Relaxed structures from a DFT study of the aqueous equilibrium [Zr(OH)4(H2O)2] + C6H8O7 ⇌ [Zr(C6H5O7)(OH)(H2O)4] + H2O; ligand, in any protonation state: citrate

They can include metastable forms and fragments. Learned potentials proposed many of the starting structures.

A dissolved species (6 C, 12 H, 11 O and 1 Zr atoms, singlet), relaxed in B3LYP-D4 in a continuum of water:
30
pbc="F F F"
Zr 1.06 0.656 -1.051
O -0.42 -0.475 -0.101
C -1.081 0.149 0.98
C -0.193 0.083 2.243
C 1.226 0.632 2.123
O 1.88 0.84 3.148
O 1.725 0.84 0.938
C -2.44 -0.537 1.224
C -2.382 -2.052 1.31
O -1.488 -2.656 0.541
O -3.146 -2.704 2.007
C -1.288 1.633 0.595
O -0.478 2.035 -0.329
O -2.123 2.346 1.153
H -0.683 0.593 3.084
H -0.082 -0.975 2.536
H -2.919 -0.153 2.132
H -3.106 -0.312 0.374
O 1.591 2.332 -2.027
O -0.306 0.392 -2.862
O 3.322 0.389 -1.41
O 1.523 -1.514 -1.593
H -0.921 -1.934 0.101
H 0.997 3.086 -2.143
H -0.758 -0.454 -3.01
H -0.009 0.71 -3.731
H 3.811 -0.284 -0.906
H 3.853 1.202 -1.37
H 0.784 -2.145 -1.575
H 2.051 -1.723 -2.383

A dissolved species (6 C, 14 H, 12 O and 1 Zr atoms, singlet), relaxed in B3LYP-D4 in a continuum of water:
33
pbc="F F F"
Zr -0.347 -0.739 1.188
O 0.071 -0.137 -0.73
C 0.919 0.957 -0.92
C 2.379 0.461 -0.893
C 2.766 -0.375 0.329
O 1.853 -0.795 1.14
O 3.967 -0.644 0.496
C 0.599 1.64 -2.25
C -0.811 2.17 -2.333
O -1.081 2.695 -3.528
O -1.643 2.155 -1.438
C 0.731 1.945 0.26
O 0.174 1.415 1.291
O 1.133 3.114 0.201
H 2.541 -0.18 -1.775
H 3.09 1.297 -0.972
H 0.74 0.925 -3.076
H 1.282 2.481 -2.445
O -2.263 0.476 0.754
O -0.202 -0.395 3.193
O -2.171 -1.853 2.214
O -1.485 -2.145 -0.358
O 0.401 -2.908 1.578
H 1.34 -2.915 1.827
H -2.52 -2.694 1.877
H 0.276 0.388 3.498
H -2.1 1.069 -0.015
H -1.15 -1.881 -1.232
H -2.034 -1.973 3.168
H -0.067 -3.451 2.232
H -3.061 -0.037 0.547
H -1.997 3.034 -3.541
H -1.332 -3.102 -0.29

A dissolved species (6 C, 10 H, 10 O and 1 Zr atoms, singlet), relaxed in B3LYP-D4 in a continuum of water:
27
pbc="F F F"
Zr 1.617 1.535 0.453
O -0.307 0.609 -0.524
C -0.253 -0.833 -0.492
C 0.633 -1.301 -1.655
C 2.044 -0.732 -1.772
O 2.355 0.315 -1.066
O 2.836 -1.254 -2.556
C -1.661 -1.418 -0.659
C -2.644 -0.892 0.355
O -2.562 0.225 0.851
O -3.628 -1.732 0.634
C 0.378 -1.252 0.869
O 1.116 -0.345 1.414
O 0.185 -2.375 1.329
H 0.709 -2.398 -1.633
H 0.122 -1.039 -2.597
H -1.624 -2.513 -0.623
H -2.05 -1.134 -1.651
O 0.13 2.225 2.01
O 1.23 3.19 -0.551
O 3.271 1.958 1.433
H -1.107 0.872 -0.007
H -4.262 -1.314 1.251
H -0.488 1.577 2.387
H -0.382 3.032 1.834
H 0.475 3.499 -1.07
H 3.864 1.492 2.037

A dissolved species (6 C, 12 H, 11 O and 1 Zr atoms, singlet), relaxed in B3LYP-D4 in a continuum of water:
30
pbc="F F F"
Zr -0.147 -1.801 -0.1
O -0.585 0.094 0.631
C 0.398 1.104 0.551
C 0.3 1.82 -0.812
C 0.376 0.89 -1.989
O 0.32 -0.338 -1.929
O 0.499 1.512 -3.145
C 0.204 2.108 1.705
C -1.218 2.611 1.887
O -2.191 1.752 1.617
O -1.472 3.729 2.309
C 1.793 0.429 0.66
O 1.773 -0.839 0.435
O 2.805 1.089 0.909
H -0.669 2.343 -0.89
H 1.081 2.587 -0.92
H 0.465 1.605 2.652
H 0.87 2.972 1.594
O 1.463 -2.91 -1.32
O 0.248 -3.141 1.345
O -1.345 -2.569 -1.542
O -2.212 -2.076 0.94
H 0.513 0.867 -3.88
H -1.766 0.914 1.226
H 1.307 -2.984 -2.276
H 2.367 -2.566 -1.22
H 1.147 -3.274 1.679
H -1.118 -2.51 -2.481
H -2.955 -1.634 0.496
H -2.25 -1.788 1.867

A dissolved species (6 C, 12 H, 11 O and 1 Zr atoms, singlet), relaxed in B3LYP-D4 in a continuum of water:
30
pbc="F F F"
Zr 1.346 -1.457 0.438
O -0.602 -0.514 -0.546
C -0.962 0.756 0.034
C -0.082 1.826 -0.631
C 1.43 1.613 -0.635
O 1.9 0.474 -0.243
O 2.154 2.531 -1.031
C -2.456 0.998 -0.265
C -3.029 2.391 -0.039
O -2.793 2.982 1.117
O -3.729 2.932 -0.881
C -0.654 0.645 1.548
O 0.164 -0.272 1.882
O -1.178 1.438 2.351
H -0.39 1.913 -1.685
H -0.275 2.802 -0.163
H -2.62 0.754 -1.322
H -3.058 0.299 0.341
O 3.354 -2.339 -0.21
O 1.374 -1.843 -1.879
O 2.443 -1.708 2.109
O 0.211 -3.081 0.563
H -1.337 -1.146 -0.46
H -2.172 2.418 1.696
H 3.539 -2.786 -1.051
H 3.915 -2.744 0.472
H 0.628 -1.4 -2.318
H 1.344 -2.768 -2.175
H 2.093 -1.358 2.942
H -0.558 -3.354 0.043

A dissolved species (6 C, 10 H, 10 O and 1 Zr atoms, singlet), relaxed in B3LYP-D4 in a continuum of water:
27
pbc="F F F"
Zr -0.198 0.254 -1.526
O -1.063 -0.161 0.238
C -0.442 -0.052 1.497
C 0.727 -1.056 1.637
C 1.817 -1.044 0.568
O 1.473 -0.78 -0.653
O 2.974 -1.346 0.88
C -0.057 1.417 1.8
C 0.751 2.183 0.758
O 0.524 1.925 -0.501
O 1.535 3.062 1.112
C -1.498 -0.457 2.553
O -2.667 -0.803 2.037
O -1.292 -0.465 3.751
H 1.199 -0.937 2.62
H 0.304 -2.075 1.599
H -0.99 1.998 1.908
H 0.473 1.471 2.759
O -0.528 -1.797 -2.397
O 1.297 0.747 -3.161
O -1.704 0.873 -2.594
H -2.568 -0.708 1.056
H -1.03 -1.954 -3.213
H 0.1 -2.531 -2.289
H 2.233 0.491 -3.111
H 1.056 0.792 -4.1
H -2.425 0.956 -3.228

A dissolved species (6 C, 10 H, 10 O and 1 Zr atoms, singlet), relaxed in B3LYP-D4 in a continuum of water:
27
pbc="F F F"
Zr 0.643 1.42 0.089
O 0.876 -0.554 0.373
C -0.162 -1.505 0.376
C -1.145 -1.249 1.547
C -1.713 0.155 1.733
O -0.964 1.17 1.402
O -2.822 0.302 2.247
C -0.839 -1.608 -1.012
C -1.367 -0.328 -1.654
O -0.718 0.774 -1.442
O -2.349 -0.385 -2.401
C 0.491 -2.881 0.649
O 1.803 -2.827 0.812
O -0.127 -3.926 0.713
H -0.61 -1.453 2.491
H -1.981 -1.957 1.491
H -1.653 -2.341 -0.971
H -0.089 -1.994 -1.725
O 1.997 1.538 -1.706
O -0.225 3.462 -0.401
O 2.102 2.169 1.141
H 1.695 1.387 -2.617
H 0.331 4.257 -0.463
H 2.929 2.587 1.406
H 2.05 -1.873 0.712
H 2.792 2.094 -1.745
H -0.943 3.562 -1.048

A dissolved species (6 C, 14 H, 12 O and 1 Zr atoms, singlet), relaxed in B3LYP-D4 in a continuum of water:
33
pbc="F F F"
Zr -0.189 -0.008 -1.357
O -0.156 -0.88 0.49
C 0.75 -0.832 1.558
C 2.166 -1.237 1.101
C 2.728 -0.396 -0.036
O 1.905 -0.005 -0.962
O 3.935 -0.14 -0.081
C 0.767 0.58 2.206
C -0.615 1.024 2.65
O -1.361 1.698 1.797
O -1.048 0.761 3.767
C 0.276 -1.871 2.603
O -0.834 -2.5 2.255
O 0.859 -2.106 3.644
H 2.866 -1.213 1.944
H 2.122 -2.275 0.728
H 1.173 1.286 1.47
H 1.421 0.564 3.087
O -0.332 -1.536 -2.626
O -0.56 1.883 -0.629
O 0.879 1.133 -3.15
O -1.817 0.98 -3.172
O -2.441 -0.511 -0.769
H -2.624 -0.314 0.165
H -2.365 0.317 -3.621
H 1.551 1.786 -2.895
H -0.689 -1.694 -3.511
H -0.952 2.643 -1.081
H -1.079 -2.125 1.369
H -2.44 1.647 -2.84
H -3.141 -0.071 -1.277
H 0.217 1.608 -3.682
H -0.97 1.805 0.853

A dissolved species (6 C, 12 H, 11 O and 1 Zr atoms, singlet), relaxed in B3LYP-D4 in a continuum of water:
30
pbc="F F F"
Zr 0.474 -1.663 0.975
O -0.234 -0.379 -0.477
C 0.274 0.716 -1.173
C 1.798 0.587 -1.414
C 2.616 0.408 -0.144
O 2.223 -0.507 0.691
O 3.63 1.084 0.052
C -0.048 2.036 -0.429
C -1.524 2.14 -0.143
O -1.827 2.023 1.159
O -2.379 2.297 -0.993
C -0.398 0.727 -2.571
O -1.223 -0.289 -2.763
O -0.18 1.561 -3.429
H 1.967 -0.31 -2.032
H 2.169 1.461 -1.962
H 0.522 2.066 0.507
H 0.241 2.892 -1.054
O 1.187 -2.374 2.704
O 0.84 -3.268 -0.142
O -0.459 -0.098 2.375
O -1.658 -2.458 1.161
H -2.795 2.081 1.285
H -1.204 -0.798 -1.909
H 1.479 -2.015 3.551
H 0.578 -3.421 -1.061
H -1.012 0.646 2.058
H -0.674 -0.258 3.306
H -2.373 -1.847 1.404
H -2.01 -3.042 0.469

A dissolved species (6 C, 14 H, 12 O and 1 Zr atoms, singlet), relaxed in B3LYP-D4 in a continuum of water:
33
pbc="F F F"
Zr -0.621 0.803 -2.753
O 0.191 -1.675 2.266
C -0.225 -0.482 1.591
C 0.878 0.582 1.771
C 2.211 0.165 1.188
O 2.819 0.825 0.357
O 2.726 -0.978 1.623
C -1.575 0.004 2.155
C -1.641 0.163 3.664
O -2.257 1.064 4.205
O -1.035 -0.767 4.399
C -0.397 -0.794 0.089
O -0.657 0.207 -0.65
O -0.251 -1.968 -0.291
H 0.568 1.523 1.305
H 1.027 0.755 2.85
H -1.856 0.959 1.695
H -2.348 -0.738 1.892
O -2.45 0.085 -3.084
O 0.177 -1.389 -2.89
O 0.124 0.938 -4.606
O 1.552 1.254 -2.098
O -1.125 2.697 -2.407
H -2.757 -0.74 -3.485
H 1.947 1.156 -1.204
H -0.61 3.487 -2.196
H 0.62 0.285 -5.118
H 1.095 -1.521 -3.174
H -0.009 -2.43 1.676
H 2.28 1.214 -2.737
H -0.544 -1.394 3.809
H 0.086 -1.83 -2.006
H 2.055 -1.462 2.161

A dissolved species (6 C, 14 H, 12 O and 1 Zr atoms, singlet), relaxed in B3LYP-D4 in a continuum of water:
33
pbc="F F F"
Zr -0.231 0.035 -1.37
O -0.164 -0.798 0.495
C 0.758 -0.73 1.548
C 2.169 -1.13 1.073
C 2.709 -0.29 -0.074
O 1.869 0.089 -0.991
O 3.912 -0.022 -0.138
C 0.773 0.689 2.179
C -0.595 1.117 2.677
O -1.407 1.724 1.837
O -0.957 0.897 3.828
C 0.306 -1.76 2.611
O -0.819 -2.381 2.296
O 0.912 -1.992 3.639
H 2.882 -1.098 1.906
H 2.125 -2.169 0.705
H 1.134 1.392 1.416
H 1.465 0.698 3.03
O -0.378 -1.562 -2.552
O -0.741 1.885 -0.62
O 0.826 1.23 -3.12
O -1.879 0.905 -3.209
O -2.533 -0.478 -0.895
H -2.706 -1.431 -0.816
H -2.748 0.645 -2.862
H 0.509 1.07 -4.024
H -0.872 -1.799 -3.348
H -1.221 2.6 -1.061
H -1.078 -2.011 1.411
H -1.908 1.875 -3.248
H -2.829 -0.092 -0.054
H 1.786 1.08 -3.135
H -1.069 1.811 0.867

A dissolved species with 12 outer waters (6 C, 38 H, 24 O and 1 Zr atoms, singlet), relaxed in B3LYP-D4 in a continuum of water:
69
pbc="F F F"
Zr 0.323 -0.514 0.646
O 0.753 0.389 -1.191
C 1.557 1.541 -1.194
C 3.035 1.109 -1.228
C 3.395 0.082 -0.164
O 2.502 -0.28 0.685
O 4.551 -0.386 -0.133
C 1.231 2.427 -2.401
C -0.189 2.94 -2.423
O -0.481 3.602 -3.527
O -1.002 2.791 -1.514
C 1.297 2.334 0.111
O 0.633 1.692 0.998
O 1.732 3.486 0.27
H 3.252 0.66 -2.211
H 3.712 1.97 -1.115
H 1.413 1.87 -3.333
H 1.897 3.302 -2.431
O -1.661 0.616 0.121
O 0.288 -0.252 2.684
O -1.489 -1.785 1.265
O -0.261 -2.087 -1.015
O 1.305 -2.505 1.204
H 2.291 -2.564 1.273
H -1.539 -2.741 1.039
H 0.507 0.619 3.041
H -1.413 1.41 -0.409
H 0.286 -2.177 -1.844
H -2.022 -1.629 2.083
H 0.911 -3.16 1.831
H -2.217 0.062 -0.487
H -1.437 3.93 -3.519
H -0.407 -2.993 -0.67
O -0.617 -0.014 -3.489
H -0.157 0.157 -2.624
H -1.502 -0.315 -3.222
O -2.955 4.503 -3.654
H -3.312 4.744 -2.784
H -3.55 3.806 -3.976
O 1.011 -2.199 -3.378
H 0.738 -2.963 -3.908
H 0.421 -1.457 -3.662
O -1.132 -4.349 0.452
H -0.736 -4.578 1.322
H -1.866 -4.966 0.31
O -0.546 -2.103 4.429
H -1.505 -1.947 4.328
H -0.162 -1.406 3.826
O -3.052 -1.229 3.431
H -3.146 -0.277 3.176
H -3.941 -1.61 3.365
O -2.731 -1.031 -1.735
H -1.962 -1.609 -1.528
H -3.52 -1.577 -1.601
O -2.979 1.32 2.46
H -3.816 1.766 2.261
H -2.583 1.1 1.583
O 3.697 4.836 -1.114
H 2.973 4.337 -0.666
H 3.429 5.764 -1.053
O 0.096 -4.235 2.917
H 0.675 -4.833 3.411
H -0.179 -3.517 3.555
O -0.777 3.068 2.981
H -1.596 2.535 2.921
H -0.204 2.665 2.293
O 4.04 -2.735 1.316
H 4.368 -3.482 0.794
H 4.324 -1.929 0.82

A dissolved species with 12 outer waters (6 C, 38 H, 24 O and 1 Zr atoms, singlet), relaxed in B3LYP-D4 in a continuum of water:
69
pbc="F F F"
Zr 0.116 0.386 -0.076
O 0.803 1.036 -1.918
C 1.556 2.215 -1.999
C 3.033 1.88 -1.717
C 3.284 1.131 -0.41
O 2.312 0.62 0.245
O 4.471 1.03 -0.026
C 1.39 2.837 -3.385
C -0.04 3.174 -3.723
O -0.181 3.55 -4.995
O -0.988 3.141 -2.953
C 1.083 3.19 -0.896
O 0.446 2.613 0.064
O 1.361 4.393 -0.928
H 3.401 1.229 -2.528
H 3.659 2.783 -1.722
H 1.771 2.145 -4.153
H 1.979 3.763 -3.479
O -1.781 1.456 -0.781
O 0.028 0.754 1.976
O -1.716 -0.783 0.772
O -0.693 -1.087 -1.69
O 1.021 -1.631 0.419
H 1.688 -1.613 1.16
H -1.959 -1.624 0.313
H 0.573 1.471 2.347
H -1.587 2.043 -1.541
H -0.084 -1.252 -2.448
H -1.582 -1.035 1.71
H 0.406 -2.358 0.673
H -2.61 0.936 -0.983
H -1.114 3.782 -5.169
H -1.092 -1.947 -1.42
O -1.978 -3.156 -0.517
H -1.523 -3.594 0.235
H -2.92 -3.45 -0.532
O 2.662 -1.806 2.533
H 2.216 -1.377 3.279
H 3.532 -1.331 2.425
O 1.385 3.253 2.571
H 1.017 3.237 1.659
H 0.785 3.826 3.071
O -2.43 2.126 1.974
H -1.611 1.605 2.149
H -2.352 2.278 1.014
O -4.639 -3.806 -0.62
H -5.173 -3.093 -0.236
H -4.95 -3.874 -1.537
O -0.743 -1.368 3.336
H -0.346 -0.515 2.992
H -1.304 -1.124 4.087
O 1.229 -0.954 -3.629
H 0.877 -0.725 -4.502
H 1.201 -0.108 -3.105
O -4.666 0.546 1.566
H -4.614 -0.267 2.092
H -3.858 1.062 1.812
O -4.087 0.139 -1.098
H -3.913 -0.803 -1.248
H -4.354 0.203 -0.146
O -0.429 -3.664 1.708
H 0.422 -4.085 1.978
H -0.603 -2.978 2.387
O 2.113 -4.503 2.376
H 2.424 -3.576 2.509
H 2.241 -4.94 3.231
O 4.952 -0.463 2.162
H 5.705 -1.029 1.935
H 4.779 0.085 1.346

A dissolved species with 12 outer waters (6 C, 36 H, 23 O and 1 Zr atoms, singlet), relaxed in B3LYP-D4 in a continuum of water:
66
pbc="F F F"
Zr 0.363 1.091 -0.059
O -1.417 0.166 0.624
C -1.871 0.581 1.902
C -1.015 -0.045 3.027
C 0.485 0.2 2.992
O 1.156 -0.056 4.005
O 1.031 0.638 1.908
C -3.344 0.164 2.084
C -3.625 -1.294 1.765
O -2.879 -1.849 0.814
O -4.512 -1.933 2.308
C -1.714 2.115 1.943
O -0.829 2.549 1.103
O -2.351 2.827 2.719
H -1.389 0.283 4.007
H -1.14 -1.139 2.992
H -3.69 0.369 3.103
H -3.974 0.749 1.394
O 0.898 2.857 -0.898
O -0.43 0.64 -2.044
O 2.594 0.906 -0.425
O 0.753 -1.192 -0.301
H -2.168 -1.169 0.532
H 0.28 3.615 -0.858
H -0.827 -0.238 -2.248
H -0.479 1.247 -2.839
H 3.046 0.016 -0.5
H 2.985 1.508 -1.076
H 0.113 -1.648 -0.898
H 1.67 -1.48 -0.554
O -1.219 4.782 -0.56
H -1.757 4.334 -1.258
H -1.255 4.164 0.198
O -0.466 2.344 -4.046
H 0.462 2.689 -3.951
H -0.541 1.993 -4.946
O 3.819 -0.503 3.53
H 2.872 -0.263 3.698
H 4.169 0.232 3.003
O 3.552 -2.735 1.903
H 3.684 -1.958 2.498
H 2.595 -2.947 1.986
O -2.604 3.41 -2.524
H -1.886 3.11 -3.12
H -2.902 2.589 -2.067
O 0.774 -2.913 1.957
H 0.687 -2.245 1.247
H 0.006 -3.511 1.816
O 3.369 -1.595 -0.539
H 3.545 -2.045 0.332
H 3.916 -2.037 -1.232
O -3.428 1.095 -1.218
H -3.536 0.401 -1.886
H -2.695 0.778 -0.648
O -1.591 -4.32 1.473
H -1.563 -4.902 0.699
H -2.114 -3.545 1.187
O 1.984 3.199 -3.315
H 2.672 2.533 -3.464
H 1.676 3.053 -2.376
O -1.206 -1.96 -2.049
H -2.057 -2.204 -1.651
H -1.074 -2.577 -2.786
O 4.913 -2.79 -2.473
H 4.702 -3.73 -2.588
H 4.773 -2.401 -3.351

A dissolved species with 12 outer waters (6 C, 36 H, 23 O and 1 Zr atoms, singlet), relaxed in B3LYP-D4 in a continuum of water:
66
pbc="F F F"
Zr 0.147 0.469 0.091
O -1.135 -0.731 1.228
C -1.954 -0.09 2.184
C -1.139 0.141 3.479
C 0.287 0.611 3.237
O 1.138 0.484 4.131
O 0.574 1.131 2.09
C -3.201 -0.953 2.463
C -2.902 -2.409 2.769
O -1.823 -2.922 2.19
O -3.621 -3.102 3.471
C -2.389 1.271 1.594
O -1.695 1.641 0.576
O -3.311 1.925 2.096
H -1.637 0.886 4.121
H -1.086 -0.79 4.062
H -3.793 -0.537 3.287
H -3.839 -0.962 1.563
O 0.601 2.223 -0.881
O -1.151 0.101 -1.683
O 2.424 0.452 0.197
O 0.811 -1.573 -0.46
H -1.359 -2.177 1.659
H -0.083 2.904 -1.023
H -1.888 -0.564 -1.568
H -0.653 -0.153 -2.516
H 2.755 -0.033 1.008
H 2.754 1.393 0.304
H 0.12 -2.279 -0.598
H 1.454 -1.701 -1.211
O 0.288 -0.458 -3.849
H 0.948 -1.116 -3.545
H 0.785 0.392 -3.834
O -1.805 3.903 -0.904
H -1.924 3.078 -0.373
H -2.304 3.75 -1.72
O -0.95 -3.523 -1.031
H -1.052 -4.261 -0.376
H -0.669 -3.939 -1.86
O -3.019 -1.765 -1.312
H -2.372 -2.507 -1.225
H -3.538 -1.969 -2.105
O 2.344 -1.949 -2.624
H 3.033 -1.24 -2.616
H 2.807 -2.789 -2.763
O 1.718 1.832 -3.306
H 1.302 2.054 -2.427
H 1.836 2.671 -3.775
O 5.102 2.767 -1.663
H 4.78 1.889 -1.969
H 5.097 3.325 -2.456
O 3.019 3.043 0.168
H 3.721 3.076 -0.523
H 2.161 3.029 -0.313
O 3.787 0.346 -2.287
H 3.43 0.301 -1.374
H 3.108 0.888 -2.759
O 3.251 -0.61 2.512
H 2.617 -0.221 3.153
H 3.151 -1.569 2.611
O -3.619 4.593 1.278
H -3.051 4.616 0.484
H -3.538 3.659 1.577
O -1.262 -5.359 0.946
H -2.032 -5.939 0.84
H -1.556 -4.655 1.561
